Relaxed structures: Im-3m Fe(110) on F-43m GaAs(110)

4 cells of Fe(110) on 1 of GaAs(110), with [1-10] along [1-10]; the film is strained by −1.1% and −1.1% in the plane and +1.2% along its normal. The learned potential PET-MAD placed the film on the substrate, for up to three pairs of terminations. DFT then relaxed up to 6 Å on each side of the interface, with the rest of the substrate held and the rest of the film rigid, and the same atoms of each slab alone.

The interface (As12Fe24Ga12), relaxed in r2SCAN+rVV10:
48
Lattice="3.9949 0 0 0 5.6497 0 0 0 48" pbc="T T F"
As 3.987 1.229 6.729
Ga 1.99 2.421 7.398
Ga 3.994 0.015 8.883
As 1.995 4.246 8.982
As 3.994 1.387 10.948
Ga 1.997 2.811 10.98
Ga 0 0 12.962
As 1.998 4.237 12.962
As 0 1.412 14.959
Ga 1.998 2.825 14.959
Ga 0 0 16.957
As 1.998 4.237 16.957
As 0 1.412 18.954
Ga 1.998 2.825 18.954
Ga 0 0 20.952
As 1.998 4.237 20.952
As 0 1.412 22.949
Ga 1.998 2.825 22.949
Ga 0 5.641 24.948
As 1.998 4.233 24.959
As 0.002 1.408 26.944
Ga 2 2.814 26.956
Ga 0.004 0.213 29.047
As 2.001 4.112 29.053
Fe 2 0.086 30.992
Fe 1.999 2.782 31.047
Fe 0.004 4.192 30.966
Fe 0.005 1.459 31.128
Fe 0.003 0.008 33.079
Fe 2.001 1.428 33.089
Fe 0.003 2.856 33.086
Fe 2.001 4.262 33.064
Fe 2.001 0.019 35.121
Fe 0.003 1.431 35.12
Fe 2.001 2.846 35.121
Fe 0.003 4.258 35.119
Fe 0.003 0.02 37.162
Fe 2.001 1.432 37.162
Fe 0.003 2.845 37.162
Fe 2.001 4.257 37.162
Fe 2.001 0.02 39.204
Fe 0.003 1.432 39.204
Fe 2.001 2.845 39.204
Fe 0.003 4.257 39.204
Fe 0.003 0.02 41.246
Fe 2.001 1.432 41.246
Fe 0.003 2.845 41.246
Fe 2.001 4.257 41.246

The strained slab of Im-3m Fe(110) alone (Fe24), relaxed in r2SCAN+rVV10:
24
Lattice="3.9949 0 0 0 5.6497 0 0 0 24" pbc="T T F"
Fe 2.001 0.016 6.906
Fe 0.003 1.429 6.906
Fe 2.001 2.841 6.906
Fe 0.003 4.253 6.906
Fe 0.003 0.016 8.929
Fe 2.001 1.429 8.929
Fe 0.003 2.841 8.929
Fe 2.001 4.253 8.929
Fe 2.001 0.016 10.972
Fe 0.003 1.429 10.972
Fe 2.001 2.841 10.972
Fe 0.003 4.254 10.972
Fe 0.003 0.016 13.021
Fe 2.001 1.429 13.021
Fe 0.003 2.841 13.021
Fe 2.001 4.253 13.021
Fe 2.001 0.016 15.063
Fe 0.003 1.429 15.063
Fe 2.001 2.841 15.063
Fe 0.003 4.253 15.063
Fe 0.003 0.016 17.105
Fe 2.001 1.429 17.105
Fe 0.003 2.841 17.105
Fe 2.001 4.253 17.105
